Relaxed crystal structures

IrAsTe (P213), relaxed in r2SCAN+D4:
{"group": "P2_13", "cell": {"a": 6.182}, "sites": [["Ir", "4a", 0.9889, 0.9889, 0.9889], ["As", "4a", 0.3778, 0.3778, 0.3778], ["Te", "4a", 0.6217, 0.6217, 0.6217]]}

IrPTe (P213), relaxed in r2SCAN+D4:
{"group": "P2_13", "cell": {"a": 6.043}, "sites": [["Ir", "4a", 0.9798, 0.9798, 0.9798], ["P", "4a", 0.3814, 0.3814, 0.3814], ["Te", "4a", 0.6206, 0.6206, 0.6206]]}

IrTeI (C2/m), relaxed in r2SCAN+D4:
{"group": "I2/m", "cell": {"a": 6.984, "b": 3.917, "c": 12.418, "beta": 90.84}, "sites": [["Ir", "4i", 0.0085, 0, 0.2492], ["Te", "4i", 0.3322, 0, 0.3565], ["I", "4i", 0.6689, 0, 0.1299]]}

IrSeBr (C2/m), relaxed in r2SCAN+D4:
{"group": "I2/m", "cell": {"a": 6.581, "b": 3.626, "c": 11.546, "beta": 91.66}, "sites": [["Ir", "4i", 0.012, 0, 0.2477], ["Se", "4i", 0.3325, 0, 0.3578], ["Br", "4i", 0.6698, 0, 0.1268]]}

Ir2TeI4 (P-1), relaxed in r2SCAN+D4:
{"group": "P-1", "cell": {"a": 10.487, "b": 6.877, "c": 6.843, "alpha": 80.26, "beta": 102.33, "gamma": 70.27}, "sites": [["Ir", "2i", 0.4027, 0.8039, 0.0003], ["Ir", "2i", 0.7972, 0.6025, 0.0007], ["Te", "2i", 0.6405, 0.8119, 0.209], ["I", "2i", 0.4436, 0.3998, 0.2216], ["I", "2i", 0.259, 0.0087, 0.2301], ["I", "2i", 0.836, 0.2242, 0.2398], ["I", "2i", 0.0404, 0.5901, 0.2348]]}

IrTeCl (C2/m), relaxed in r2SCAN+rVV10:
{"group": "I2/m", "cell": {"a": 6.703, "b": 3.74, "c": 11.315, "beta": 91.34}, "sites": [["Ir", "4i", -0.0013, 0, 0.2471], ["Te", "4i", 0.3303, 0, 0.3679], ["Cl", "4i", 0.6678, 0, 0.1358]]}

IrSbTe (P213), relaxed in r2SCAN+D4:
{"group": "P2_13", "cell": {"a": 6.425}, "sites": [["Ir", "4a", 0.9981, 0.9981, 0.9981], ["Sb", "4a", 0.3731, 0.3731, 0.3731], ["Te", "4a", 0.6251, 0.6251, 0.6251]]}

IrPTe (Pmn21), relaxed in r2SCAN+D4:
{"group": "Pmn2_1", "cell": {"a": 3.837, "b": 4.931, "c": 6.05}, "sites": [["Ir", "2a", 0, 0.7847, 0.012], ["P", "2a", 0, 0.9652, 0.3765], ["Te", "2a", 0, 0.549, 0.6255]]}
